Relaxed structures from a DFT study of a free-standing (110) film of 6 cation layers cut from tetragonal (P42/nmc) Hf0.5Zr0.5O2; indexed on a 3.6 × 3.6 × 5.2 Å cell, Hf and Zr in alternate planes, with 1 NH3 taken up on each face per 26 Å² cell

They can include metastable forms, forms that only their symmetry keeps from distorting, and reference structures, such as a clean host or a free molecule. Many lattices were held, and may come from another functional. Learned potentials proposed many of the starting structures, and made any amorphous part.

A film (6 H, 6 Hf, 2 N, 24 O and 6 Zr atoms), relaxed in r2SCAN+rVV10:
44
Lattice="5.0625 0 0 0 5.1806 0 0 0 31" pbc="T T F"
H 1.266 0.929 7.001
H 2.38 2.655 7.445
H 0.397 5.033 7.814
O 1.701 3.121 7.936
N 1.033 0.648 7.952
O 4.141 3.645 8.076
Zr 2.731 4.622 9.082
Hf 0.195 2.359 9.181
O 4.029 0.806 9.925
O 1.264 3.846 10.359
O 1.382 1.27 10.604
O 3.83 3.421 10.59
Zr 5.055 5.072 11.614
Hf 2.407 2.532 11.786
O 3.78 1.388 12.757
O 1.173 3.616 12.974
O 3.736 4.014 13.014
O 1.172 0.994 13.062
Hf 4.924 2.478 14.171
Zr 2.497 5.114 14.236
O 3.826 1 15.359
O 1.245 1.681 15.496
O 3.773 3.546 15.503
O 1.292 4.227 15.641
Zr 5.028 0.113 16.765
Hf 2.391 2.752 16.83
O 3.703 4.234 17.938
O 1.202 1.218 17.986
O 3.703 1.613 18.027
O 1.249 3.844 18.243
Hf 4.938 2.699 19.213
Zr 2.525 0.161 19.387
O 1.301 1.814 20.409
O 3.915 3.965 20.396
O 3.797 1.388 20.642
O 1.501 4.43 21.078
Hf 2.729 2.877 21.82
Zr 0.202 0.614 21.919
O 1.611 1.593 22.925
N 3.568 4.588 23.049
O 4.233 2.114 23.067
H 2.932 0.202 23.188
H 4.913 2.58 23.556
H 3.802 4.306 23.999

A film (6 H, 6 Hf, 2 N, 24 O and 6 Zr atoms), relaxed in r2SCAN+rVV10:
44
Lattice="5.0625 0 0 0 5.1806 0 0 0 31.1" pbc="T T F"
H 3.982 3.752 7.016
H 2.162 2.63 7.534
H 5.028 4.728 7.768
N 4.253 4.077 7.942
O 1.786 3.352 8.044
O 1.257 0.943 8.183
Zr 2.576 5.007 9.118
Hf 0.311 2.485 9.288
O 4.084 0.971 10.004
O 1.303 3.992 10.439
O 3.899 3.565 10.575
O 1.457 1.404 10.697
Zr 5.061 5.166 11.675
Hf 2.549 2.691 11.812
O 3.809 1.501 12.844
O 1.227 3.651 13.018
O 3.777 4.13 13.042
O 1.172 1.02 13.144
Hf 5.025 2.529 14.246
Zr 2.487 5.168 14.306
O 3.811 1.058 15.465
O 3.789 3.592 15.522
O 1.256 1.614 15.578
O 1.282 4.148 15.636
Zr 5.018 0.037 16.793
Hf 2.496 2.673 16.853
O 3.704 4.184 17.955
O 1.249 1.067 18.057
O 3.761 1.552 18.081
O 1.28 3.696 18.257
Hf 0.023 2.505 19.291
Zr 2.53 0.029 19.425
O 3.988 3.789 20.403
O 1.37 1.626 20.526
O 3.837 1.201 20.661
O 1.553 4.219 21.095
Hf 2.843 2.706 21.812
Zr 0.045 0.182 21.981
O 3.789 4.246 22.917
O 4.315 1.836 23.057
N 1.72 1.112 23.158
H 2.495 0.462 23.332
H 4.693 2.555 23.57
H 1.449 1.436 24.084

A film (6 H, 6 Hf, 2 N, 24 O and 6 Zr atoms), relaxed in r2SCAN+rVV10:
44
Lattice="5.0625 0 0 0 5.1806 0 0 0 32.2" pbc="T T F"
H 5.015 1.155 6.997
H 3.891 2.293 7.424
H 1.581 4.136 7.709
N 4.496 1.552 7.774
O 0.062 4.208 8.063
O 2.347 3.67 8.156
Zr 3.629 5.105 8.976
Hf 0.706 2.675 9.27
O 2.245 1.352 9.62
O 4.21 3.634 10.386
O 4.666 1.06 10.566
O 1.582 3.456 11.023
Hf 3.1 2.14 11.499
Zr 0.256 4.727 11.958
O 1.857 0.792 12.358
O 3.765 3.584 12.937
O 4.226 1.073 13.211
O 1.082 3.916 13.732
Zr 2.669 5.165 14.187
Hf 4.876 2.573 14.581
O 1.412 1.336 15.04
O 3.37 3.687 15.552
O 3.794 1.077 15.874
O 0.694 3.398 16.347
Hf 2.241 2.145 16.844
Zr 4.521 4.754 17.21
O 0.984 0.853 17.752
O 3.035 3.59 18.161
O 3.349 1.055 18.56
O 0.442 3.832 18.934
Zr 1.82 5.123 19.638
Hf 4.171 2.559 19.712
O 0.52 1.289 20.406
O 3.264 4.065 20.753
O 3.133 1.569 21.331
O 0.858 4.15 21.581
Zr 4.611 0.35 22.205
Hf 2.218 2.988 22.472
O 0.646 1.741 23.129
O 3.334 4.44 23.358
H 2.89 0.944 24.439
N 3.06 1.953 24.418
H 4.063 2.13 24.494
H 2.589 2.389 25.203
